Relaxed surfaces of TiNb3O6 (R-3)

Miller indices refer to the conventional cell with roughly a = 8.0 Å, c = 14.5 Å. A slab's termination, or an adsorbate's site, needn't be the most stable one. Unless it was free, the lattice is the bulk crystal's, which may come from another functional.

A (11-23) slab (24 Nb, 48 O and 8 Ti atoms), relaxed in r2SCAN+U with the first 27 atoms held:
80
Lattice="6.6397 0 0 -1.8993 12.8988 0 0 0 26.8803" pbc="T T F"
O -1.238 10.413 11.272
Ti 4.275 0.869 11.41
O 2.252 0.301 11.616
O 6.029 1.4 11.822
Nb 1.305 2.117 11.946
O 3.357 2.716 11.864
O 0.599 4.096 12.081
O 2.242 7.061 12.7
Nb 1.536 9.04 12.835
O -0.516 8.441 12.917
O 3.452 9.757 12.959
O 0.589 10.856 13.165
Ti -1.434 10.288 13.371
O 4.079 0.743 13.509
Nb 2.13 0.07 13.74
O -1.695 12.123 13.667
Nb 6.222 1.163 13.905
Nb 3.259 2.673 13.936
Nb 0.711 3.766 14.101
O 2.637 4.612 14.174
O 5.402 3.093 14.332
Ti 2.376 6.447 14.47
O 0.353 5.879 14.676
O 4.129 6.978 14.882
O 1.458 8.294 14.924
Nb -0.594 7.695 15.006
O -1.3 9.674 15.141
O 2.43 1.829 6.803
O 5.968 2.915 7.18
O 4.412 6.403 7.607
Nb 4.113 2.161 7.669
Nb 1.358 3.078 7.799
Nb 5.187 4.592 8.044
Nb 2.609 5.42 8.047
O 0.586 5.014 8.335
O 2.232 7.507 8.539
Ti 4.226 8.151 8.6
O -0.611 8.64 8.716
O 3.362 9.835 8.716
Nb 1.294 9.45 8.881
O 0.655 11.269 9.009
O 4.198 1.511 9.559
O 1.346 2.874 9.795
Nb 3.402 3.464 9.806
O 5.305 4.271 10.016
O 2.453 5.279 10.125
Ti 0.452 4.798 10.403
O 4.11 7.965 10.486
O 0.167 6.585 10.692
Nb 2.095 7.385 10.698
Nb -0.405 8.527 10.86
Nb 3.251 9.985 10.866
Nb 0.719 11.098 10.967
O 2.653 11.924 11.102
O 0.456 12.654 15.734
O 6.079 0.915 15.927
Nb 1.562 1.725 15.926
O 3.45 2.45 16.015
O 0.554 3.51 16.237
Ti 5.202 3.047 16.499
O 2.183 6.369 16.591
O 4.923 4.831 16.787
Nb 0.256 5.662 16.894
Nb 4.334 6.765 16.944
Nb 1.297 8.292 16.997
Nb -1.196 9.419 17.186
O 3.431 8.741 17.307
O 0.658 10.244 17.321
Ti 0.451 12.171 17.472
O -1.57 11.535 17.632
Nb 5.942 0.284 17.707
O 1.372 0.833 17.97
O 2.295 12.504 17.97
O 5.485 2.139 18.073
O 0.308 5.511 18.829
Nb -0.355 7.32 18.967
O 4.229 6.685 19.088
O 1.53 8.155 19.151
Ti 3.438 8.318 19.155
O 5.088 9.157 19.345

A (21-34) slab (30 Nb, 60 O and 10 Ti atoms), relaxed in r2SCAN+U:
100
Lattice="6.6397 0 0 2.8412 18.7287 0 0 0 27.8192" pbc="T T F"
O 3.356 3.051 7.519
O 7.241 4.285 7.534
O 6.023 1.636 7.632
O 2.503 0.563 7.674
Ti 4.139 1.439 7.69
Nb 1.275 2.49 7.702
O 2.574 5.339 9.429
O 4.127 1.406 9.542
Nb 7.297 4.461 9.482
Nb 3.21 3.425 9.625
O 1.46 8.889 9.642
O 5.378 10.339 9.663
Nb 2.058 0.72 9.821
Nb 6.26 1.832 9.801
O 6.977 6.597 9.828
Ti 2.342 7.195 9.811
O 4.12 7.734 9.815
Nb 6.03 8.518 9.83
O 3.146 18.719 9.821
O 5.345 3.865 9.911
Nb 5.436 10.486 11.601
O 7.376 11.331 11.558
Nb 1.505 2.757 11.653
O 3.412 3.517 11.675
O 7.176 4.596 11.723
O 2.184 7.34 11.674
Nb 7.977 9.388 11.691
O 3.545 16.334 11.74
O 2.273 0.808 11.85
O 6.108 2.164 11.837
O 6.212 14.897 11.755
Nb 4.331 7.909 11.946
O 5.13 12.6 11.887
Ti 7.082 13.171 11.923
O 2.232 13.75 11.921
Nb 4.155 14.485 11.934
Ti 5.206 4.071 11.973
O 4.911 5.937 12.021
Nb 6.807 6.749 11.965
O 3.484 9.863 12.022
Nb 3.598 16.54 13.647
Ti 2.373 0.468 13.701
O 5.52 17.336 13.692
O 1.454 2.371 13.833
O 5.346 3.745 13.831
Nb 6.269 8.794 13.789
O 1.546 9.504 13.767
O 6.945 13.344 13.794
Nb 6.069 15.368 13.785
O 5.284 10.626 13.857
Nb 6.053 1.774 14.03
O 6.977 6.824 13.988
O 4.228 8.198 13.986
Nb 2.455 13.929 14.034
O 8.219 15.953 14.026
O 3.239 18.671 13.962
O 4.136 1.065 14.052
Ti 3.31 10.1 14.118
O 3.004 11.961 14.127
Nb 4.925 12.757 14.172
O 2.199 0.705 15.797
O 0.771 4.631 15.798
Ti 7.116 6.497 15.846
Nb 1.352 2.659 15.874
Nb 5.516 3.819 15.854
Nb 4.368 14.811 15.885
O 6.292 15.547 15.898
Ti 8.082 16.126 15.897
O 3.394 16.696 15.932
O 6.214 8.404 15.982
O 3.409 9.76 15.969
Nb 4.345 1.18 16.128
O 3.498 3.228 16.145
O 5.146 5.972 16.096
O 2.27 7.051 16.145
O 4.979 12.963 16.08
O 2.312 14.4 16.064
Nb 0.247 0.082 16.219
Nb 4.178 7.811 16.166
O 7.787 17.966 16.262
O 6.977 6.703 17.908
Nb 6.292 2.05 17.989
O 1.562 2.834 18.004
Ti 3.341 3.373 18.008
O 5.345 3.972 17.991
Nb 6.062 8.736 18.019
Nb 3.624 9.848 17.998
O 5.377 10.578 17.998
O 0.304 0.229 18.157
O 4.223 1.679 18.178
Nb 2.472 7.144 18.194
Nb 5.026 6.107 18.337
O 1.556 9.163 18.277
O 3.109 5.229 18.39
Nb 4.407 8.078 20.117
Ti 1.543 9.129 20.129
O 3.179 10.005 20.145
O 6.299 8.932 20.187
O 5.081 6.283 20.285
O 2.327 7.517 20.3

A (10-14) slab (24 Nb, 48 O and 8 Ti atoms), relaxed in r2SCAN+U:
80
Lattice="7.9341 0 0 0 10.3458 0 0 0 28.0072" pbc="T T F"
O 7.907 1.726 7.413
O 3.805 7.077 7.362
Nb 4.307 8.695 8.148
Nb 1.215 2.997 8.253
O 5.244 0.143 8.407
O 2.512 4.618 8.351
O 5.478 4.92 8.383
Ti 3.965 5.759 8.753
O 2.833 9.718 8.827
Nb 6.777 1.552 8.929
Ti 3.867 0.914 9.612
O 2.295 1.968 9.592
O 5.089 7.723 9.628
O 5.08 2.375 9.75
Nb 1.048 5.097 9.79
Nb 6.343 3.993 9.958
O 2.487 6.666 10.076
O 7.618 0.676 10.513
O 7.323 5.811 10.617
Nb 3.245 8.444 10.726
Nb 0.628 2.55 10.829
O 4.597 5.246 10.76
O 4.211 10.296 11.135
O 1.608 4.278 11.503
Nb 5.619 6.965 11.47
O 1.588 9.152 11.619
O 7.009 3.473 11.95
O 6.681 8.679 11.875
Nb 3.084 5.894 12.036
Ti 0.006 10.036 12.109
Ti 7.902 5.164 12.73
O 0.915 1.475 12.782
Nb 4.905 9.315 12.805
O 1.28 6.52 12.901
O 6.368 6.077 13.213
O 6.396 0.534 13.293
Nb 2.345 8.23 13.353
O 3.671 4.975 13.753
Nb 7.237 2.33 13.901
O 0.62 9.464 14.027
O 3.347 10.019 13.981
Nb 4.665 6.807 14.106
O 0.296 4.162 14.254
Nb 1.622 0.907 14.654
O 5.506 8.602 14.714
O 5.534 3.06 14.794
O 2.687 2.617 15.107
O 3.052 7.662 15.226
Nb 6.996 10.168 15.202
Ti 3.999 3.973 15.277
Ti 3.961 9.446 15.899
Nb 0.883 3.243 15.972
O 5.22 0.457 16.133
O 4.892 5.664 16.057
O 2.379 10.331 16.388
Nb 6.282 2.172 16.537
O 2.359 4.859 16.504
O 7.69 9.187 16.872
O 7.304 3.891 17.247
Nb 3.339 6.587 17.178
Nb 0.722 0.692 17.281
O 4.578 3.325 17.39
O 4.283 8.461 17.494
O 1.48 2.471 17.932
Nb 5.558 5.144 18.049
Nb 2.919 4.04 18.218
O 6.821 6.762 18.257
O 6.812 1.414 18.379
O 1.672 7.169 18.415
Ti 0.1 8.222 18.395
Nb 5.124 7.584 19.078
O 1.134 9.765 19.18
Ti 0.002 3.378 19.254
O 6.423 4.216 19.624
O 6.657 8.994 19.6
O 1.455 4.519 19.656
Nb 2.753 6.14 19.754
Nb 7.594 0.442 19.86
O 0.163 2.059 20.645
O 3.994 7.411 20.594

A (11-20) slab (18 Nb, 36 O and 6 Ti atoms), relaxed in r2SCAN+U:
60
Lattice="6.6397 0 0 -2.8412 9.9481 0 0 0 28.151" pbc="T T F"
O 4.371 5.888 7.53
O -0.32 3.745 7.783
Nb 4.507 4.155 8.419
O 0.541 6.671 8.723
Nb -1.529 6.699 9.106
O 2.503 4.195 9.22
Nb 0.372 4.633 9.322
O 4.175 2.264 9.517
O 3.216 7.177 9.802
Ti 1.416 7.439 10.236
Ti 2.478 2.435 10.328
O 0.599 2.824 10.377
Nb 3.402 5.324 10.776
O -0.585 7.74 10.762
Nb 5.338 3.228 11.004
O 1.288 5.832 11.155
O 2.461 0.863 11.362
O 1.657 8.753 11.624
O 3.258 3.437 11.715
Nb -0.742 5.849 11.755
Nb -0.242 9.086 12.429
O 5.249 1.588 12.537
O 4.014 6.253 12.501
O -0.608 4.102 12.804
Nb 3.207 1.742 13.166
O -2.184 9.123 13.162
Nb 2.319 9.64 13.354
O -0.36 7.21 13.465
O 1.29 2.138 13.772
Ti -0.473 2.71 14.055
Ti 4.272 7.238 14.096
O 2.509 7.811 14.379
O 4.158 2.738 14.686
Nb 1.48 0.308 14.797
O 5.982 0.825 14.989
Nb 0.592 8.206 14.985
O 4.407 5.846 15.347
O -1.451 8.36 15.614
Nb 4.04 0.862 15.722
O -0.216 3.695 15.65
Nb 4.54 4.099 16.396
O 0.541 6.511 16.436
O 2.141 1.195 16.527
O 1.338 9.085 16.789
O 2.511 4.116 16.996
Nb -1.539 6.72 17.147
O 4.383 2.208 17.389
Nb 0.397 4.624 17.375
O 3.199 7.124 17.774
Ti 1.321 7.513 17.823
Ti 2.383 2.509 17.916
O 0.583 2.771 18.349
O -0.376 7.684 18.634
Nb 3.427 5.316 18.829
O 1.295 5.753 18.931
Nb 5.327 3.249 19.045
O 3.258 3.277 19.428
Nb -0.708 5.793 19.732
O 4.119 6.203 20.368
O -0.573 4.06 20.621

A (11-23) slab (24 Nb, 48 O and 8 Ti atoms), relaxed in r2SCAN+U:
80
Lattice="6.6397 0 0 -1.8993 12.8988 0 0 0 28.9794" pbc="T T F"
O 2.506 0.216 7.552
Ti 4.141 1.077 7.716
O 6.025 1.283 7.689
O 3.357 2.695 7.816
Nb 1.278 2.112 7.903
O 0.606 3.91 8.038
O 4.128 0.733 9.537
O -1.593 12.191 9.568
Nb 2.059 0.011 9.698
Nb 6.262 1.113 9.862
Nb 3.213 2.709 9.956
Nb 0.662 3.758 9.989
O 2.581 4.631 10.08
O 5.347 3.1 10.308
O 0.352 5.806 10.689
Ti 2.358 6.397 10.772
O 4.137 6.931 10.863
O 1.478 8.094 10.884
Nb -0.593 7.7 11.011
O -1.215 9.523 11.14
O 0.364 12.652 11.714
Nb 1.504 1.712 11.844
O 6.105 1.102 11.923
O 3.413 2.461 11.992
O 0.54 3.516 12.219
Ti 5.206 2.961 12.376
O 2.2 6.229 12.633
O 4.923 4.796 12.737
Nb 0.179 5.6 12.822
Nb 4.347 6.755 12.995
Nb 1.355 8.244 12.995
Nb -1.191 9.358 13.078
O 0.772 10.175 13.204
O 3.502 8.667 13.383
Ti 0.454 11.995 13.479
O -1.52 11.445 13.669
O 1.435 0.97 13.929
O 2.216 12.557 13.925
Nb 6.038 0.349 14.021
O 5.338 2.333 14.152
O 0.344 5.34 14.828
Nb -0.356 7.324 14.958
O 4.247 6.703 15.051
O 1.567 8.014 15.054
O -1.336 9.126 15.311
Ti 3.33 8.576 15.5
O 0.282 11.904 15.596
O 3.011 10.397 15.775
Nb 4.974 11.213 15.901
Nb 1.336 0.917 15.984
Nb 2.428 12.327 15.984
Nb 5.503 2.073 16.157
O 0.76 2.877 16.242
O 3.482 1.444 16.346
Ti 0.476 4.712 16.604
O 5.143 4.156 16.761
O 2.27 5.211 16.987
Nb 4.178 5.961 17.135
O -0.423 6.57 17.056
O 3.419 7.919 17.265
O 4.999 11.048 17.839
Nb 4.376 12.872 17.968
O 1.546 0.742 18.117
O 2.305 12.477 18.096
Ti 3.325 1.276 18.208
O 5.33 1.867 18.29
O 0.335 4.572 18.671
O 3.102 3.041 18.899
Nb 5.02 3.915 18.99
Nb 2.47 4.963 19.023
Nb -0.58 6.559 19.118
Nb 3.624 7.661 19.281
O 1.554 6.939 19.442
O 5.376 8.38 19.412
O 5.076 3.762 20.942
Nb 4.405 5.56 21.077
O 2.325 4.977 21.164
O -0.343 6.389 21.29
Ti 1.541 6.596 21.263
O 3.176 7.456 21.428

A (2-1-13) slab (24 Nb, 48 O and 8 Ti atoms), relaxed in r2SCAN+U:
80
Lattice="6.6397 0 0 1.8993 12.8988 0 0 0 29.4978" pbc="T T F"
O 5.991 7.066 7.307
Ti 4.354 6.569 8.031
O 1.55 9.17 8.089
O 2.47 6.413 8.152
Nb 6.438 8.718 8.684
Nb 7.222 5.97 8.894
O 4.369 8.101 9.071
O 5.137 5.497 9.244
Nb 2.24 8.06 9.579
O 6.252 10.33 9.907
O 1.235 4.792 10.248
O 8.001 12.563 10.517
Nb 5.284 6.991 10.779
O 2.379 9.528 11.023
Ti 6.253 11.887 10.976
O 1.571 1.804 11.166
O 3.148 6.966 11.276
O 4.391 11.961 11.343
Nb 6.999 9.004 11.408
Nb 1.208 6.263 11.539
Nb 6.433 1.345 11.765
O 5.074 8.616 12.01
Nb 2.489 11.545 11.972
O 4.406 0.68 12.127
O 5.913 5.773 12.233
O 7.03 10.995 12.43
Nb 2.279 0.734 12.625
Ti 3.283 8.538 12.682
O 1.321 8.002 12.932
O 6.256 3.004 12.969
O 1.55 5.247 13.49
O 3.182 10.243 13.466
Ti 6.175 4.69 13.772
Nb 7.17 12.592 13.829
O 2.422 2.203 14.107
O 3.591 7.462 14.179
O 4.401 4.618 14.409
O 5.053 12.545 14.389
Nb 0.37 1.723 14.459
Nb 3.106 11.919 14.664
Nb 1.65 6.91 14.834
Nb 2.487 4.208 15.039
O 5.095 1.312 15.089
O 6.342 6.284 15.108
O 7.805 11.367 15.319
O 7.074 3.727 15.391
Ti 3.321 1.24 15.725
Nb 4.225 6.237 15.669
O 1.307 0.683 16.008
O 1.574 8.586 16.032
O 3.241 2.926 16.528
O 3.435 10.827 16.566
Ti 8.113 10.291 16.815
Nb 7.217 5.196 16.873
O 4.366 7.834 17.068
O 3.584 0.157 17.265
O 5.09 5.25 17.371
Nb 2.266 7.284 17.526
O 6.321 10.213 17.487
Nb 3.063 4.585 17.733
Nb 3.548 12.566 17.959
Nb 4.396 9.825 18.09
O 7.004 6.868 18.155
O 8.247 11.863 18.222
O 1.285 4.126 18.332
Ti 5.142 6.942 18.522
O 2.377 9.301 18.475
Nb 6.112 11.838 18.718
O 3.394 6.266 18.981
O 1.621 1.138 19.25
O 5.144 8.499 19.59
Nb 2.516 10.769 19.919
O 4.359 0.433 20.253
O 7.027 10.728 20.427
Nb 4.174 12.859 20.603
Nb 4.957 10.111 20.814
O 2.286 12.416 21.346
O 3.206 9.659 21.408
Ti 7.041 12.26 21.467
O 5.405 11.763 22.191

A (01-12) slab (18 Nb, 36 O and 6 Ti atoms), relaxed in r2SCAN+U:
60
Lattice="6.6397 0 0 0 7.9341 0 0 0 30.2269" pbc="T T F"
O 2.538 7.267 7.34
Ti 4.173 0.062 7.833
O 6.056 0.267 7.883
Nb 1.309 0.945 8.403
O 3.39 1.515 8.55
O 0.329 5.639 8.845
O 0.667 2.552 9.217
Nb 2.082 6.249 9.245
O 4.157 6.967 9.374
Nb 6.289 7.207 9.827
Nb 3.242 0.69 10.531
O 5.378 0.928 10.99
Nb 0.688 1.664 10.962
O 2.271 5.227 10.999
O 2.627 2.382 11.424
O 6.136 6.398 11.72
Nb 1.529 6.992 11.885
O 3.445 7.605 12.301
O 0.35 3.358 12.359
Ti 2.373 3.973 12.397
Ti 5.234 0.017 12.869
O 0.569 0.589 12.915
O 4.128 4.29 12.978
Nb 6.043 4.907 13.365
O 1.458 5.493 13.517
O 4.935 1.579 13.856
Nb 0.231 2.328 14.235
O 5.342 6.675 14.25
O 2.179 3.044 14.277
Nb 4.323 3.277 14.811
Nb 1.359 4.657 15.416
O 3.503 4.891 15.95
O 0.34 1.259 15.977
Nb 5.451 5.606 15.992
O 0.748 6.355 16.371
O 4.224 2.441 16.71
Nb 6.279 3.027 16.862
O 1.555 3.644 17.249
O 5.114 7.345 17.312
Ti 0.449 7.917 17.357
Ti 3.31 3.961 17.83
O 2.237 0.33 17.926
O 5.332 4.576 17.868
Nb 4.154 0.943 18.342
O 6.186 1.537 18.507
O 3.055 5.552 18.803
O 3.411 2.707 19.228
O 0.305 7.006 19.237
Nb 4.994 6.271 19.265
Nb 2.441 7.244 19.696
Nb 6.033 0.727 20.4
O 1.525 0.967 20.853
Nb 3.6 1.686 20.982
O 5.015 5.382 21.01
O 5.353 2.295 21.382
O 2.292 6.419 21.677
Nb 4.373 6.99 21.824
O 6.267 7.667 22.344
Ti 1.51 7.872 22.394
O 3.144 0.667 22.887
